Relaxed structures from a DFT study of these cases:
- a Si dangling bond (backed by two Ge and one O) with P in place of the Si near the interface of HfO2/SiO2 on Si0.75Ge0.25(001) strained to Si
- a Si dangling bond (backed by two Ge and one O) near the interface of HfO2/SiO2 on Si0.75Ge0.25(001) strained to Si

They can include metastable forms and reference structures, such as a clean host or a free molecule. Learned potentials proposed many of the starting structures, and made any amorphous part.

A periodic cell (Ge22H3Hf33O130PSi99, charge -1, net moment 1 μB), relaxed in r2SCAN:
288
Lattice="10.8885 0 0 0 10.8885 0 1.0626 -0.3853 38.1647" pbc="T T T"
O 2.854 2.742 0.08
O 8.29 8.146 0.131
P 4.151 9.459 0.15
Si 4.047 3.855 0.239
Si 9.463 9.275 0.218
Si 1.622 1.702 0.335
Si 2.029 7.099 0.327
Si 7.168 7.005 0.414
Si 7.505 1.807 0.501
Si 9.145 3.568 0.503
Si 0.241 8.143 1.507
Si 8.507 0.056 1.648
Si 5.677 2.772 1.617
Si 3.067 5.508 1.647
Ge 5.519 8.217 1.63
Ge 2.87 10.869 1.553
Ge 8.282 5.398 1.736
Ge 0.08 2.727 1.765
Si 4.302 1.36 2.939
Ge 1.55 4.206 2.997
Si 9.802 6.784 2.96
Si 1.515 9.507 2.99
Ge 6.998 9.62 2.97
Si 6.909 4.091 3.145
Si 4.319 6.806 3.128
Si 9.764 1.289 3.187
Ge 2.926 2.723 4.348
Ge 8.389 8.152 4.338
Si 5.608 0.043 4.386
Si 8.341 2.711 4.426
Si 0.19 5.502 4.432
Si 2.898 8.189 4.388
Si 5.644 5.476 4.515
Si 0.257 10.84 4.471
Si 1.584 1.361 5.807
Si 6.973 1.368 5.76
Si 4.254 4.098 5.778
Si 9.727 4.093 5.782
Si 1.552 6.842 5.764
Si 7.035 6.826 5.828
Si 4.277 9.546 5.776
Si 9.734 9.514 5.769
Ge 8.352 -0.002 7.131
Ge 5.604 2.714 7.141
Si 2.96 0.042 7.164
Si 0.203 2.727 7.151
Ge 2.9 5.47 7.155
Si 8.404 5.472 7.166
Ge 11.055 8.142 7.167
Si 5.65 8.189 7.16
Si 9.734 1.363 8.519
Si 1.535 4.098 8.544
Ge 6.992 4.12 8.536
Si 4.313 6.809 8.537
Ge 1.561 9.564 8.538
Si 4.288 1.366 8.586
Si 9.716 6.792 8.599
Si 7.001 9.532 8.556
Si 5.685 0.022 9.923
Si 11.029 0 9.901
Ge 8.354 2.691 9.937
Si 2.943 2.788 9.892
Si 11.089 5.442 9.939
Si 5.624 5.467 9.935
Ge 2.958 8.164 9.943
Si 8.355 8.181 9.934
Si 1.547 1.39 11.124
Si 4.305 4.109 11.35
Si 9.697 4.107 11.275
Si 1.556 6.797 11.32
Si 6.978 6.825 11.278
Si 9.69 9.542 11.344
Si 4.37 9.552 11.279
Si 6.997 1.333 11.388
Ge 2.953 0.098 12.493
Ge 11.049 2.651 12.535
Si 5.655 2.723 12.746
Si 2.973 5.527 12.693
Ge 8.33 5.469 12.676
Ge 5.674 8.181 12.739
Si 11.089 8.175 12.666
Si 8.333 -0.029 12.787
Ge 1.558 4.063 13.876
Si 1.639 9.589 13.865
Si 4.282 1.322 14.062
Si 9.764 1.312 14.059
Si 6.98 4.096 14.143
Si 9.738 6.84 14.065
Si 4.231 6.901 14.182
Ge 7.03 9.515 14.339
Si 2.637 2.492 15.219
Si 10.911 5.203 15.218
Si 0.542 0.17 15.288
Si 8.705 2.966 15.306
Si 3.253 8.763 15.34
Si 5.84 5.747 15.434
Si 5.046 10.409 15.384
Si 8.249 7.823 15.613
O 1.565 1.367 15.744
O 9.81 4.096 15.803
O 7.06 6.74 15.889
H 0.785 5.814 16.329
O 3.068 3.287 16.574
O 8.159 2.201 16.651
O 11.182 10.242 16.703
H 5.284 -0.049 16.794
O 2.469 8.642 16.819
O 5.131 5.38 16.864
O 8.894 8.06 17.12
Si 1.271 9.356 17.668
Si 2.594 3.368 18.113
O 6.465 3.521 18.096
Si 7.86 2.701 18.155
O 1.067 3.959 18.233
O 10.033 5.899 18.172
Si 5.312 4.639 18.274
Si 9.785 7.49 18.354
O 11.215 8.245 18.379
O 9.225 3.454 18.656
O 2.684 1.894 18.751
O 3.821 4.214 18.791
Si 10.503 4.474 18.802
O 1.955 10.254 18.835
O 7.482 1.465 19.106
O 5.94 5.572 19.449
Si 2.062 0.744 19.679
O 9.007 7.732 19.793
O 0.56 1.264 20.05
O 6.668 10.057 20.142
Si 7.535 0.532 20.407
O 10.728 4.712 20.38
O 9.127 0.234 20.623
O 2.92 0.558 21.035
Si 6.385 5.176 20.957
Si 10.392 1.018 21.22
O 7.83 4.52 21.236
Si 9.198 7.978 21.386
Hf 6 8.783 21.467
O 5.283 4.144 21.594
O 6.381 6.645 21.671
O 7.067 1.209 21.792
O 3.251 5.744 21.829
O 10.365 8.94 21.759
Hf 9.717 4.45 21.984
O 4.147 8.217 22.044
O 10.032 2.403 22.065
O 9.323 6.566 22.239
O 7.856 8.555 22.214
O 2.849 3.13 22.325
O 1.549 7.682 22.317
Si 3.889 4.35 22.352
O 11.053 0.269 22.501
Si 3.014 7.172 22.534
O 5.402 10.258 22.731
Hf 3.144 1.021 22.943
O 11.29 4.8 23.307
Hf 0.695 9.222 23.29
O 2.587 9.941 23.449
Hf 7.581 6.621 23.491
Hf 6.583 0.839 23.683
O 4.905 1.942 23.731
O 1.591 1.802 23.898
O 3.842 4.582 24.012
O 6.467 4.994 23.982
Hf 10.436 1.529 24.12
O 8.858 4.852 24.113
O 8.409 1.969 24.162
O 3.347 7.193 24.209
O 5.88 7.601 24.202
Hf 1.845 3.815 24.335
Hf 4.441 9.184 24.286
O 11.461 7.817 24.825
Hf 10.428 6.02 24.893
O 8.728 7.44 24.945
O 10.637 10.59 24.897
O 6.219 10.138 25.049
Hf 5.038 5.911 25.147
O 3.715 0.324 25.214
Hf 7.5 3.593 25.172
O 10.998 3.061 25.421
O 1.379 5.47 25.626
O 6.578 1.663 25.697
Hf 4.535 2.186 25.866
O 2.712 3.003 26.066
O 5.585 4 26.096
Hf 2.156 7.305 26.175
O 3.715 8.759 26.19
O 6.698 6.264 26.484
O 3.758 6.012 26.671
O 8.601 9.761 26.681
O 9.791 5.988 26.769
Hf 6.812 -0.251 26.913
Hf 8.298 7.578 26.942
O 1.455 0.765 27.012
O 1.281 9.109 27.03
Hf 10.521 10.409 26.952
O 7.996 3.748 27.063
Hf 3.023 10.464 27.062
O 9.924 1.442 27.194
Hf 0.941 2.705 27.322
O 4.697 0.884 27.508
O 6.496 8.807 27.715
Hf 6.51 4.907 28.052
O 1.944 6.894 28.233
O 9.973 7.938 28.179
O 7.267 1.127 28.346
O 10.388 3.906 28.361
Hf 8.876 2.486 28.536
O 2.239 3.785 28.483
O 4.901 3.676 28.628
Hf 3.383 5.462 28.661
O 8.024 6.164 28.707
Hf 9.956 5.846 28.912
O 5.227 6.386 29.008
O 2.769 9.714 29.028
O 10.619 10.325 29.035
Hf 0.834 8.503 29.141
Hf 5.597 1.875 29.358
O 0.922 1.862 29.507
Hf 5.767 8.323 29.546
O 7.3 3.462 29.56
O 5.413 10.483 29.816
O 3.727 1.503 30.047
O 11.067 6.928 30.273
O 9.277 1.871 30.429
Hf 2.354 2.964 30.365
O 2.9 5.107 30.545
O 7.384 8.197 30.523
Hf 10.899 0.482 30.745
Hf 3.609 10.36 30.677
O 9.541 4.657 30.899
O 4.404 8.466 31.042
O 0.914 9.353 31.048
O 5.849 2.498 31.394
Hf 7.928 3.236 31.554
O 1.946 0.852 31.754
O 1.054 3.677 31.82
Si 10.575 4.494 32.122
Si 7.712 8.395 32.094
O 3.502 3.374 32.23
O 7.067 4.921 32.221
Hf 11.165 7.861 32.31
O 9.88 0.087 32.435
O 2.393 7.204 32.418
O 9.172 7.832 32.357
O 7.464 9.943 32.463
Hf 2.514 5.176 32.632
Si 4.833 2.593 32.674
O 7.803 1.695 32.779
O 11.235 5.804 32.786
O 3.207 9.831 32.847
O 6.498 7.582 32.906
O 4.261 1.106 33.03
Si 8.406 0.237 33.081
Si 2.746 0.469 33.145
O 4.721 5.937 33.096
Hf 4.055 7.947 33.117
O 9.75 3.579 33.218
Si 6.372 5.928 33.243
O 5.438 3.31 34.007
O 11.189 8.715 34.096
O 1.918 0.771 34.459
O 2.451 5.199 34.592
O 8.257 0.051 34.701
O 7.185 5.826 34.651
Si 9.972 3.42 34.886
O 3.413 7.619 34.967
O 11.503 2.871 35.212
O 8.778 2.488 35.407
O 9.628 4.9 35.424
O 9.256 7.454 35.39
O 3.48 2.532 35.472
Si 5.109 2.784 35.538
Si 10.75 8.129 35.531
Si 1.952 1.945 35.593
Si 8.481 6.05 35.623
Si 2.447 6.457 35.611
Si 7.797 1.22 35.721
O 6.186 1.55 35.657
O 11.82 6.966 35.877
O 5.438 3.776 36.789
O 10.804 9.198 36.778
O 1.868 1.243 37.046
O 2.883 5.918 37.079
O 7.855 5.984 37.115
O 8.123 0.76 37.22
H 10.694 3.614 37.343
O 4.056 7.957 37.993

A periodic cell (Ge22H3Hf33O130PSi99), relaxed in r2SCAN:
288
Lattice="10.8885 0 0 0 10.8885 0 1.0626 -0.3853 38.1647" pbc="T T T"
O 2.856 2.74 0.093
O 8.29 8.15 0.142
P 4.148 9.456 0.137
Si 4.05 3.852 0.227
Si 9.467 9.274 0.203
Si 1.621 1.701 0.324
Si 2.029 7.093 0.312
Si 7.169 7.004 0.398
Si 7.509 1.805 0.483
Si 9.15 3.573 0.486
Si 0.243 8.142 1.496
Ge 2.871 10.868 1.543
Si 8.51 0.055 1.638
Si 5.682 2.77 1.609
Si 3.07 5.504 1.637
Ge 5.521 8.217 1.618
Ge 8.285 5.398 1.725
Ge 0.079 2.727 1.756
Si 4.303 1.359 2.929
Ge 1.55 4.204 2.985
Si 9.802 6.786 2.95
Si 1.516 9.506 2.98
Ge 7 9.619 2.955
Si 6.914 4.091 3.134
Si 4.32 6.806 3.115
Si 9.762 1.292 3.177
Ge 2.927 2.726 4.34
Ge 8.39 8.157 4.33
Si 5.612 0.04 4.38
Si 8.342 2.713 4.428
Si 0.193 5.5 4.425
Si 2.899 8.189 4.383
Si 5.648 5.473 4.51
Si 0.255 10.841 4.468
Si 1.586 1.365 5.799
Si 6.974 1.366 5.756
Si 4.253 4.098 5.774
Si 9.73 4.094 5.778
Si 1.554 6.841 5.759
Si 7.037 6.83 5.819
Si 4.279 9.544 5.769
Si 9.73 9.515 5.765
Ge 8.352 -0.001 7.136
Ge 5.606 2.715 7.142
Si 2.96 0.04 7.164
Si 0.206 2.729 7.156
Ge 2.9 5.47 7.157
Si 8.404 5.471 7.168
Ge 11.056 8.142 7.166
Si 5.653 8.191 7.164
Si 9.732 1.367 8.524
Si 1.538 4.099 8.549
Ge 6.992 4.118 8.538
Si 4.31 6.814 8.54
Ge 1.56 9.563 8.537
Si 4.287 1.368 8.585
Si 9.715 6.796 8.6
Si 7.003 9.532 8.562
Si 5.684 0.025 9.933
Si 11.031 -0.002 9.91
Ge 8.352 2.697 9.946
Si 2.942 2.789 9.902
Si 11.089 5.444 9.949
Si 5.625 5.465 9.944
Si 8.353 8.18 9.945
Ge 2.954 8.171 9.95
Si 1.547 1.391 11.134
Si 9.695 4.109 11.285
Si 1.556 6.802 11.326
Si 6.978 6.825 11.29
Si 4.365 9.557 11.287
Si 6.996 1.34 11.396
Si 4.303 4.11 11.358
Si 9.69 9.54 11.353
Ge 2.951 0.101 12.51
Ge 11.05 2.654 12.548
Si 2.97 5.529 12.705
Ge 8.326 5.469 12.696
Si 11.09 8.175 12.682
Si 8.33 -0.028 12.8
Si 5.655 2.726 12.763
Ge 5.673 8.185 12.751
Ge 1.556 4.066 13.888
Si 1.638 9.59 13.879
Si 4.28 1.325 14.078
Si 9.761 1.313 14.07
Si 9.737 6.843 14.081
Si 6.977 4.096 14.165
Si 4.229 6.904 14.19
Ge 7.027 9.518 14.352
Si 2.634 2.496 15.235
Si 10.912 5.206 15.237
Si 0.538 0.17 15.305
Si 8.705 2.962 15.326
Si 3.25 8.763 15.358
Si 5.046 10.412 15.404
Si 5.832 5.751 15.453
Si 8.247 7.826 15.63
O 1.562 1.369 15.747
O 9.81 4.095 15.805
O 7.056 6.744 15.89
H 0.793 5.815 16.343
O 3.064 3.296 16.581
O 8.171 2.186 16.664
O 11.18 10.238 16.711
H 5.284 -0.042 16.812
O 2.465 8.641 16.828
O 5.11 5.402 16.874
O 8.893 8.065 17.127
Si 1.267 9.354 17.684
Si 2.592 3.37 18.126
O 6.473 3.544 18.051
Si 7.857 2.708 18.164
O 1.067 3.965 18.236
O 10.029 5.898 18.165
Si 5.311 4.645 18.28
Si 9.781 7.487 18.366
O 11.213 8.241 18.385
O 2.682 1.891 18.747
O 9.226 3.455 18.657
O 3.825 4.21 18.798
Si 10.501 4.478 18.812
O 1.954 10.256 18.84
O 7.448 1.491 19.122
O 5.947 5.57 19.45
Si 2.062 0.747 19.687
O 9 7.729 19.796
O 0.56 1.269 20.05
O 6.663 10.064 20.142
Si 7.528 0.54 20.413
O 10.728 4.723 20.383
O 9.123 0.249 20.603
O 2.923 0.56 21.036
Si 6.387 5.181 20.963
Si 10.386 1.025 21.218
O 7.831 4.523 21.234
Si 9.195 7.983 21.39
Hf 5.998 8.791 21.473
O 5.284 4.148 21.593
O 6.384 6.652 21.669
O 10.366 8.945 21.747
O 7.069 1.208 21.803
O 3.251 5.747 21.823
Hf 9.715 4.455 21.99
O 4.147 8.22 22.042
O 10.028 2.409 22.062
O 9.321 6.572 22.241
O 7.856 8.564 22.218
O 2.852 3.13 22.324
Si 3.889 4.354 22.35
O 1.548 7.686 22.311
O 11.042 0.271 22.497
Si 3.012 7.174 22.53
O 5.39 10.268 22.735
Hf 3.146 1.023 22.947
O 11.291 4.804 23.305
Hf 0.692 9.224 23.285
O 2.583 9.944 23.449
Hf 7.58 6.627 23.494
Hf 6.577 0.841 23.692
O 4.901 1.948 23.741
O 1.59 1.803 23.893
O 3.84 4.589 24.008
O 6.469 4.998 23.977
Hf 10.434 1.529 24.119
O 8.859 4.854 24.11
O 8.407 1.971 24.164
O 3.345 7.196 24.205
O 5.878 7.606 24.2
Hf 1.845 3.818 24.332
Hf 4.437 9.183 24.285
O 11.461 7.817 24.82
Hf 10.429 6.022 24.893
O 8.73 7.442 24.947
O 10.635 10.59 24.893
O 6.219 10.137 25.049
Hf 5.038 5.912 25.143
O 3.715 0.326 25.214
Hf 7.501 3.596 25.17
O 10.999 3.063 25.417
O 1.379 5.469 25.625
O 6.579 1.661 25.703
Hf 4.54 2.188 25.878
O 2.716 3 26.058
O 5.586 4.001 26.088
Hf 2.155 7.306 26.169
O 3.715 8.761 26.188
O 6.7 6.261 26.48
O 3.759 6.012 26.667
O 8.602 9.758 26.681
O 9.79 5.984 26.768
Hf 6.818 -0.256 26.913
Hf 8.298 7.575 26.942
Hf 10.521 10.409 26.947
O 1.455 0.765 27.006
O 1.28 9.108 27.026
O 7.995 3.746 27.062
Hf 3.019 10.463 27.06
O 9.924 1.441 27.189
Hf 0.939 2.704 27.316
O 4.69 0.879 27.509
O 6.494 8.804 27.711
Hf 6.509 4.904 28.049
O 1.943 6.892 28.229
O 9.973 7.933 28.179
O 7.265 1.122 28.346
O 10.389 3.902 28.359
Hf 8.876 2.483 28.533
O 2.241 3.78 28.478
O 4.905 3.658 28.612
Hf 3.378 5.461 28.654
O 8.023 6.16 28.706
Hf 9.955 5.843 28.91
O 5.225 6.377 29.005
O 2.769 9.71 29.022
O 10.619 10.323 29.031
Hf 0.833 8.5 29.135
Hf 5.598 1.87 29.36
O 0.924 1.858 29.504
Hf 5.768 8.316 29.543
O 7.299 3.458 29.559
O 5.411 10.474 29.813
O 3.729 1.497 30.052
O 11.068 6.925 30.273
O 9.277 1.868 30.428
Hf 2.356 2.959 30.36
O 2.903 5.102 30.541
O 7.385 8.193 30.519
Hf 10.899 0.479 30.74
Hf 3.607 10.352 30.672
O 9.54 4.654 30.897
O 4.403 8.459 31.039
O 0.919 9.35 31.043
O 5.851 2.491 31.394
Hf 7.93 3.231 31.549
O 1.946 0.848 31.754
O 1.056 3.676 31.815
Si 10.577 4.492 32.117
Si 7.712 8.393 32.089
O 3.503 3.37 32.228
O 7.068 4.916 32.219
Hf 11.165 7.857 32.298
O 9.881 0.081 32.431
O 2.394 7.201 32.415
O 9.172 7.832 32.359
O 7.461 9.941 32.459
Hf 2.515 5.174 32.622
Si 4.833 2.589 32.67
O 7.807 1.694 32.784
O 11.235 5.802 32.784
O 3.211 9.827 32.846
O 6.498 7.579 32.902
O 4.261 1.105 33.039
Si 8.407 0.233 33.074
Si 2.747 0.464 33.142
O 4.722 5.933 33.093
Hf 4.058 7.944 33.108
O 9.755 3.575 33.216
Si 6.372 5.925 33.236
O 5.439 3.308 34.004
O 11.198 8.708 34.091
O 1.921 0.765 34.459
O 2.448 5.192 34.587
O 7.186 5.823 34.647
O 8.261 0.045 34.697
Si 9.975 3.417 34.877
O 3.417 7.615 34.966
O 11.504 2.868 35.215
O 8.784 2.485 35.411
O 9.631 4.894 35.424
O 9.262 7.45 35.393
O 3.483 2.527 35.481
Si 5.111 2.78 35.529
Si 10.757 8.123 35.521
Si 1.953 1.942 35.585
Si 8.484 6.045 35.61
Si 2.45 6.452 35.599
Si 7.8 1.217 35.709
O 6.19 1.549 35.661
O 11.826 6.966 35.889
O 5.439 3.772 36.785
O 10.805 9.197 36.771
O 1.866 1.242 37.044
O 2.889 5.909 37.071
O 7.858 5.981 37.108
O 8.126 0.755 37.213
H 10.713 3.625 37.335
O 4.056 7.955 37.992

A periodic cell (Ge22H3Hf33O130PSi99, charge +1, net moment 1 μB), relaxed in r2SCAN:
288
Lattice="10.8885 0 0 0 10.8885 0 1.0626 -0.3853 38.1647" pbc="T T T"
O 2.86 2.74 0.114
P 4.154 9.455 0.125
Si 4.052 3.853 0.215
O 8.297 8.148 0.166
Si 9.47 9.274 0.192
Si 1.621 1.703 0.314
Si 2.034 7.09 0.295
Si 7.174 7.001 0.39
Si 7.512 1.805 0.467
Si 9.157 3.574 0.474
Si 0.251 8.143 1.492
Ge 2.878 10.868 1.538
Si 8.514 0.058 1.634
Si 5.689 2.772 1.605
Si 3.072 5.504 1.635
Ge 5.525 8.219 1.617
Ge 8.292 5.392 1.724
Ge 0.079 2.729 1.756
Si 4.309 1.359 2.917
Si 9.809 6.784 2.937
Ge 7.005 9.62 2.945
Ge 1.554 4.204 2.975
Si 1.522 9.507 2.973
Si 6.919 4.089 3.131
Si 4.323 6.807 3.109
Si 9.765 1.292 3.173
Ge 2.934 2.724 4.343
Ge 8.395 8.156 4.33
Si 5.615 0.039 4.381
Si 8.346 2.713 4.43
Si 0.195 5.497 4.427
Si 2.904 8.19 4.383
Si 5.651 5.473 4.508
Si 0.26 10.84 4.465
Si 1.59 1.363 5.795
Si 6.979 1.363 5.752
Si 4.259 4.097 5.769
Si 9.734 4.092 5.777
Si 1.559 6.838 5.751
Si 7.042 6.828 5.813
Si 4.284 9.543 5.766
Si 9.737 9.513 5.758
Ge 8.356 -0.006 7.141
Ge 5.611 2.713 7.149
Si 2.965 0.038 7.167
Si 0.212 2.728 7.159
Ge 2.904 5.467 7.163
Si 8.408 5.47 7.17
Ge 11.061 8.14 7.171
Si 5.658 8.191 7.165
Si 9.737 1.364 8.52
Ge 6.998 4.117 8.536
Si 4.317 6.812 8.536
Ge 1.566 9.561 8.534
Si 4.291 1.365 8.586
Si 1.542 4.096 8.55
Si 9.719 6.794 8.599
Si 7.007 9.528 8.562
Si 5.689 0.023 9.939
Si 11.033 -0.005 9.918
Si 2.946 2.786 9.909
Ge 8.357 2.692 9.957
Si 11.094 5.442 9.953
Si 5.629 5.463 9.954
Ge 2.959 8.168 9.958
Si 8.358 8.177 9.951
Si 1.552 1.386 11.135
Si 9.701 4.107 11.286
Si 1.56 6.8 11.328
Si 6.983 6.822 11.293
Si 4.372 9.551 11.287
Si 6.998 1.335 11.401
Si 4.307 4.105 11.363
Si 9.692 9.536 11.356
Ge 2.954 0.095 12.525
Ge 11.055 2.649 12.562
Si 2.973 5.527 12.711
Ge 8.329 5.463 12.712
Si 11.092 8.171 12.689
Si 8.332 -0.034 12.807
Si 5.659 2.724 12.773
Ge 5.68 8.182 12.764
Ge 1.558 4.068 13.892
Si 1.64 9.582 13.883
Si 4.284 1.323 14.085
Si 9.764 1.307 14.072
Si 9.742 6.839 14.085
Si 6.979 4.09 14.175
Si 4.229 6.904 14.193
Ge 7.03 9.516 14.36
Si 2.634 2.498 15.248
Si 0.54 0.162 15.316
Si 8.707 2.952 15.343
Si 10.917 5.204 15.253
Si 3.249 8.76 15.372
Si 5.051 10.413 15.418
Si 5.83 5.749 15.468
Si 8.253 7.822 15.644
O 1.561 1.367 15.738
O 9.815 4.089 15.797
O 7.06 6.74 15.881
H 0.801 5.815 16.352
O 3.059 3.301 16.584
O 8.175 2.173 16.67
O 11.183 10.228 16.712
H 5.298 -0.043 16.822
O 2.464 8.635 16.832
O 5.1 5.412 16.88
O 8.899 8.063 17.13
Si 1.268 9.349 17.7
O 6.475 3.553 18.016
Si 2.588 3.37 18.137
Si 7.851 2.708 18.172
O 1.064 3.966 18.233
O 10.028 5.893 18.154
Si 5.312 4.645 18.286
Si 9.781 7.48 18.379
O 11.214 8.232 18.386
O 9.224 3.455 18.649
O 2.679 1.885 18.738
O 3.826 4.207 18.798
Si 10.499 4.478 18.821
O 1.958 10.257 18.84
O 7.423 1.502 19.128
O 5.954 5.566 19.448
Si 2.062 0.748 19.695
O 8.994 7.723 19.796
O 0.561 1.269 20.048
O 6.658 10.064 20.138
Si 7.522 0.539 20.415
O 10.725 4.73 20.385
O 9.121 0.258 20.58
O 2.928 0.56 21.036
Si 6.389 5.183 20.969
Si 10.38 1.027 21.213
O 7.832 4.52 21.227
Si 9.192 7.986 21.392
Hf 5.993 8.797 21.479
O 5.283 4.15 21.59
O 6.387 6.657 21.665
O 10.37 8.946 21.73
O 7.072 1.204 21.807
O 3.249 5.747 21.819
Hf 9.712 4.457 21.999
O 4.143 8.22 22.03
O 10.024 2.412 22.054
O 9.318 6.575 22.241
O 7.856 8.571 22.218
O 2.853 3.129 22.32
Si 3.887 4.355 22.349
O 1.545 7.686 22.305
O 11.029 0.271 22.493
Si 3.009 7.175 22.525
O 5.381 10.275 22.736
Hf 3.149 1.024 22.952
O 11.291 4.807 23.303
Hf 0.689 9.224 23.279
O 2.578 9.945 23.445
Hf 7.578 6.634 23.497
Hf 6.575 0.842 23.698
O 4.902 1.954 23.743
O 1.586 1.804 23.888
O 3.837 4.591 24.006
O 6.467 5.003 23.974
Hf 10.431 1.53 24.117
O 8.857 4.856 24.105
O 8.405 1.975 24.162
O 3.343 7.199 24.2
O 5.875 7.612 24.193
Hf 1.843 3.819 24.33
Hf 4.431 9.187 24.286
O 11.459 7.818 24.815
Hf 10.428 6.023 24.892
O 8.73 7.445 24.947
O 10.633 10.592 24.89
O 6.215 10.139 25.049
Hf 5.034 5.916 25.139
O 3.711 0.329 25.209
Hf 7.498 3.599 25.168
O 10.996 3.066 25.413
O 1.377 5.47 25.624
O 6.578 1.663 25.705
Hf 4.538 2.193 25.878
O 2.712 3.002 26.056
O 5.583 4.004 26.085
Hf 2.151 7.308 26.165
O 3.711 8.764 26.186
O 6.697 6.263 26.477
O 3.756 6.015 26.665
O 8.6 9.759 26.679
O 9.787 5.984 26.767
Hf 6.816 -0.257 26.914
Hf 8.295 7.577 26.941
Hf 10.518 10.412 26.943
O 1.45 0.768 27.006
O 1.274 9.11 27.023
O 7.992 3.747 27.061
Hf 3.014 10.466 27.057
O 9.92 1.444 27.185
Hf 0.934 2.707 27.311
O 4.684 0.881 27.507
O 6.493 8.802 27.711
Hf 6.504 4.906 28.045
O 1.936 6.891 28.227
O 9.968 7.932 28.179
O 7.261 1.121 28.346
O 10.384 3.903 28.36
Hf 8.871 2.484 28.529
O 2.236 3.781 28.477
O 4.9 3.657 28.608
Hf 3.373 5.463 28.648
O 8.019 6.159 28.704
Hf 9.951 5.844 28.905
O 5.219 6.377 29.003
O 2.764 9.709 29.017
O 10.615 10.324 29.028
Hf 0.829 8.502 29.13
Hf 5.593 1.87 29.354
O 0.919 1.858 29.506
Hf 5.766 8.315 29.54
O 7.293 3.457 29.557
O 5.403 10.469 29.808
O 3.726 1.496 30.055
O 11.062 6.928 30.275
O 9.27 1.868 30.428
Hf 2.353 2.958 30.356
O 2.9 5.105 30.539
O 7.383 8.193 30.52
Hf 10.894 0.48 30.736
Hf 3.601 10.35 30.666
O 9.534 4.652 30.9
O 4.4 8.456 31.04
O 0.92 9.352 31.04
O 5.85 2.487 31.394
Hf 7.925 3.229 31.542
O 1.943 0.849 31.757
O 1.055 3.678 31.814
Si 10.575 4.492 32.116
Si 7.707 8.397 32.088
O 3.501 3.373 32.227
O 7.067 4.915 32.223
Hf 11.16 7.856 32.286
O 9.879 0.08 32.431
O 2.39 7.203 32.416
O 9.168 7.838 32.367
O 7.454 9.945 32.459
Hf 2.512 5.176 32.612
Si 4.83 2.59 32.665
O 7.807 1.7 32.794
O 11.23 5.803 32.784
O 3.212 9.829 32.849
O 6.495 7.581 32.905
Si 8.405 0.235 33.069
Si 2.746 0.465 33.14
O 4.257 1.112 33.054
O 4.719 5.933 33.095
Hf 4.056 7.946 33.099
O 9.759 3.575 33.221
Si 6.369 5.928 33.233
O 5.436 3.311 34.002
O 11.204 8.703 34.09
O 1.921 0.768 34.461
O 2.44 5.189 34.585
O 7.183 5.825 34.649
O 8.261 0.044 34.696
Si 9.974 3.418 34.874
O 3.416 7.616 34.969
O 11.502 2.871 35.23
O 8.789 2.486 35.427
O 9.63 4.892 35.434
O 9.262 7.45 35.406
O 3.483 2.531 35.498
Si 5.11 2.781 35.52
Si 10.761 8.119 35.513
Si 1.952 1.946 35.579
Si 8.483 6.045 35.602
Si 2.448 6.452 35.587
Si 7.8 1.218 35.699
O 6.191 1.555 35.669
O 11.829 6.969 35.907
O 5.438 3.773 36.784
O 10.801 9.198 36.769
O 1.865 1.245 37.046
O 2.893 5.904 37.065
O 7.858 5.982 37.108
O 8.12 0.75 37.211
H 10.734 3.644 37.336
O 4.064 7.955 37.997
